Relaxed structures: P63/mmc MnTe(10-10) on Pmn21 Cu2MgSiSe4(010)

2 cells of MnTe(10-10) on 1 of Cu2MgSiSe4(010), with [0001] along [001]; the film is strained by −1.2% and −3.8% in the plane and +2.1% along its normal. The learned potential PET-MAD placed the film on the substrate, for up to three pairs of terminations. DFT then relaxed up to 6 Å on each side of the interface, with the rest of the substrate held and the rest of the film rigid, and the same atoms of each slab alone.

The interface (16 Cu, 8 Mg, 28 Mn, 32 Se, 8 Si and 28 Te atoms), relaxed in r2SCAN+rVV10:
120
Lattice="6.4949 0 0 0 7.916 0 0 0 67.2" pbc="T T F"
Se 0.754 1.826 7.579
Se 0.754 6.089 7.58
Cu 2.919 1.979 8.397
Cu 2.916 5.93 8.402
Se 4.203 7.913 8.547
Si 0.026 0 8.738
Mg 0.155 3.958 8.916
Se 4.016 3.956 9.023
Se 0.713 0.002 10.947
Mg 3.303 7.915 10.972
Si 3.295 3.958 11.196
Se 1.009 3.958 11.329
Cu 6.491 1.954 12.144
Cu 6.491 5.962 12.144
Se 4.105 2.12 12.281
Se 4.105 5.796 12.281
Se 0.858 1.838 14.415
Se 0.858 6.078 14.415
Cu 3.244 2.004 14.552
Cu 3.244 5.912 14.552
Se 4.258 0 15.403
Si 0.057 0 15.533
Mg 0.078 3.958 15.686
Se 3.992 3.958 15.741
Se 0.745 0 17.718
Mg 3.325 0 17.773
Si 3.304 3.958 17.926
Se 1.01 3.958 18.056
Cu 6.491 1.954 18.907
Cu 6.491 5.962 18.907
Se 4.105 2.12 19.044
Se 4.105 5.796 19.044
Se 0.858 1.838 21.178
Se 0.858 6.078 21.178
Cu 3.244 2.004 21.315
Cu 3.244 5.912 21.315
Se 4.258 0 22.166
Si 0.057 0 22.296
Mg 0.078 3.958 22.449
Se 3.992 3.958 22.503
Se 0.745 0 24.481
Mg 3.325 0 24.536
Si 3.304 3.958 24.689
Se 1.01 3.958 24.819
Cu 6.491 1.954 25.669
Cu 6.491 5.962 25.669
Se 4.105 2.12 25.806
Se 4.105 5.796 25.806
Se 0.875 1.817 27.928
Se 0.874 6.09 27.928
Cu 3.26 2.002 28.086
Cu 3.26 5.909 28.086
Se 4.262 7.913 28.943
Mg 0.07 3.953 29.143
Si 0.061 7.911 29.063
Se 3.991 3.955 29.274
Mg 3.374 0.001 31.342
Se 0.758 7.909 31.256
Se 1.008 3.951 31.502
Si 3.32 3.957 31.475
Cu 6.413 1.987 32.309
Cu 6.411 5.914 32.308
Se 4.056 2.141 32.655
Se 4.054 5.776 32.653
Te 0.747 1.924 34.834
Te 0.747 5.952 34.835
Mn 2.239 3.938 36.119
Mn 5.765 3.938 36.148
Mn 2.234 7.896 36.206
Mn 5.768 7.896 36.229
Te 3.993 1.966 37.239
Te 3.992 5.909 37.239
Te 0.756 3.939 38.572
Te 0.756 7.897 38.614
Mn 2.402 1.969 39.755
Mn 5.605 1.969 39.759
Mn 2.401 5.909 39.756
Mn 5.605 5.909 39.759
Te 4.003 3.939 40.996
Te 4.003 7.897 40.996
Te 0.756 1.959 42.166
Te 0.756 5.917 42.166
Mn 2.38 3.938 43.399
Mn 5.628 3.938 43.399
Mn 2.38 7.896 43.399
Mn 5.628 7.896 43.399
Te 4.003 1.96 44.633
Te 4.003 5.918 44.633
Te 0.756 3.938 45.803
Te 0.756 7.896 45.803
Mn 2.38 1.959 47.036
Mn 5.628 1.959 47.036
Mn 2.38 5.917 47.036
Mn 5.628 5.917 47.036
Te 4.003 3.939 48.27
Te 4.003 7.897 48.27
Te 0.756 1.959 49.441
Te 0.756 5.917 49.441
Mn 2.38 3.938 50.673
Mn 5.628 3.938 50.674
Mn 2.38 7.896 50.673
Mn 5.628 7.896 50.674
Te 4.003 1.96 51.907
Te 4.003 5.918 51.907
Te 0.756 3.938 53.078
Te 0.756 7.896 53.078
Mn 2.364 1.96 54.364
Mn 5.642 1.96 54.367
Mn 2.364 5.918 54.364
Mn 5.642 5.918 54.367
Te 4.005 3.939 55.581
Te 4.005 7.897 55.581
Te 0.754 1.957 56.946
Te 0.754 5.915 56.946
Mn 2.531 3.937 58.065
Mn 5.473 3.938 58.074
Mn 2.531 7.895 58.065
Mn 5.473 7.896 58.074
Te 3.998 1.958 59.511
Te 3.998 5.916 59.511

The slab of Pmn21 Cu2MgSiSe4(010) alone (16 Cu, 8 Mg, 32 Se and 8 Si atoms), relaxed in r2SCAN+rVV10:
64
Lattice="6.4949 0 0 0 7.916 0 0 0 38.4" pbc="T T F"
Se 0.754 1.826 6.668
Se 0.754 6.089 6.669
Cu 2.919 1.979 7.487
Cu 2.916 5.93 7.491
Se 4.203 7.913 7.636
Si 0.026 0 7.828
Mg 0.155 3.958 8.006
Se 4.016 3.956 8.113
Se 0.713 0.002 10.036
Mg 3.303 7.915 10.061
Si 3.295 3.958 10.286
Se 1.009 3.958 10.418
Cu 6.491 1.954 11.233
Cu 6.491 5.962 11.233
Se 4.105 2.12 11.37
Se 4.105 5.796 11.37
Se 0.858 1.838 13.504
Se 0.858 6.078 13.504
Cu 3.244 2.004 13.641
Cu 3.244 5.912 13.641
Se 4.258 0 14.492
Si 0.057 0 14.622
Mg 0.078 3.958 14.775
Se 3.992 3.958 14.83
Se 0.745 0 16.807
Mg 3.325 0 16.862
Si 3.304 3.958 17.015
Se 1.01 3.958 17.145
Cu 6.491 1.954 17.996
Cu 6.491 5.962 17.996
Se 4.105 2.12 18.133
Se 4.105 5.796 18.133
Se 0.858 1.838 20.267
Se 0.858 6.078 20.267
Cu 3.244 2.004 20.404
Cu 3.244 5.912 20.404
Se 4.258 0 21.255
Si 0.057 0 21.385
Mg 0.078 3.958 21.538
Se 3.992 3.958 21.593
Se 0.745 0 23.57
Mg 3.325 0 23.625
Si 3.304 3.958 23.778
Se 1.01 3.958 23.908
Cu 6.491 1.954 24.759
Cu 6.491 5.962 24.759
Se 4.105 2.12 24.896
Se 4.105 5.796 24.896
Se 0.862 1.856 27.023
Se 0.862 6.058 27.023
Cu 3.249 2.016 27.169
Cu 3.249 5.898 27.169
Se 4.264 7.915 27.978
Si 0.062 7.915 28.099
Mg 0.07 3.957 28.364
Se 3.968 3.957 28.375
Se 0.791 7.914 30.283
Mg 3.424 0.004 30.389
Si 3.313 3.96 30.586
Se 0.986 3.956 30.786
Cu 6.214 1.984 30.931
Cu 6.215 5.926 30.93
Se 4.037 2.123 31.734
Se 4.036 5.798 31.732

The strained slab of P63/mmc MnTe(10-10) alone (28 Mn and 28 Te atoms), relaxed in r2SCAN+rVV10:
56
Lattice="6.4949 0 0 0 7.916 0 0 0 38.4" pbc="T T F"
Te 0.753 1.96 6.915
Te 0.753 5.918 6.91
Mn 2.194 3.941 8.304
Mn 5.808 3.941 8.305
Mn 2.194 7.896 8.304
Mn 5.808 7.895 8.306
Te 4.001 1.961 9.343
Te 4.001 5.918 9.346
Te 0.754 3.94 10.736
Te 0.754 7.898 10.736
Mn 2.413 1.961 11.882
Mn 5.592 1.961 11.884
Mn 2.413 5.919 11.883
Mn 5.592 5.919 11.884
Te 4.003 3.94 13.158
Te 4.003 7.898 13.158
Te 0.755 1.96 14.329
Te 0.755 5.918 14.329
Mn 2.379 3.939 15.561
Mn 5.627 3.938 15.562
Mn 2.379 7.897 15.561
Mn 5.627 7.897 15.562
Te 4.003 1.961 16.796
Te 4.003 5.919 16.796
Te 0.755 3.939 17.966
Te 0.755 7.897 17.966
Mn 2.379 1.96 19.198
Mn 5.627 1.96 19.199
Mn 2.379 5.918 19.198
Mn 5.627 5.918 19.199
Te 4.003 3.94 20.433
Te 4.003 7.898 20.433
Te 0.755 1.96 21.603
Te 0.755 5.918 21.603
Mn 2.379 3.939 22.835
Mn 5.627 3.938 22.836
Mn 2.379 7.897 22.835
Mn 5.627 7.897 22.836
Te 4.003 1.961 24.07
Te 4.003 5.919 24.07
Te 0.755 3.939 25.24
Te 0.755 7.897 25.24
Mn 2.364 1.961 26.527
Mn 5.641 1.961 26.529
Mn 2.364 5.919 26.527
Mn 5.641 5.919 26.529
Te 4.004 3.94 27.743
Te 4.004 7.898 27.743
Te 0.753 1.958 29.108
Te 0.753 5.916 29.108
Mn 2.53 3.938 30.227
Mn 5.473 3.939 30.236
Mn 2.53 7.896 30.227
Mn 5.473 7.897 30.236
Te 3.998 1.959 31.674
Te 3.998 5.917 31.674
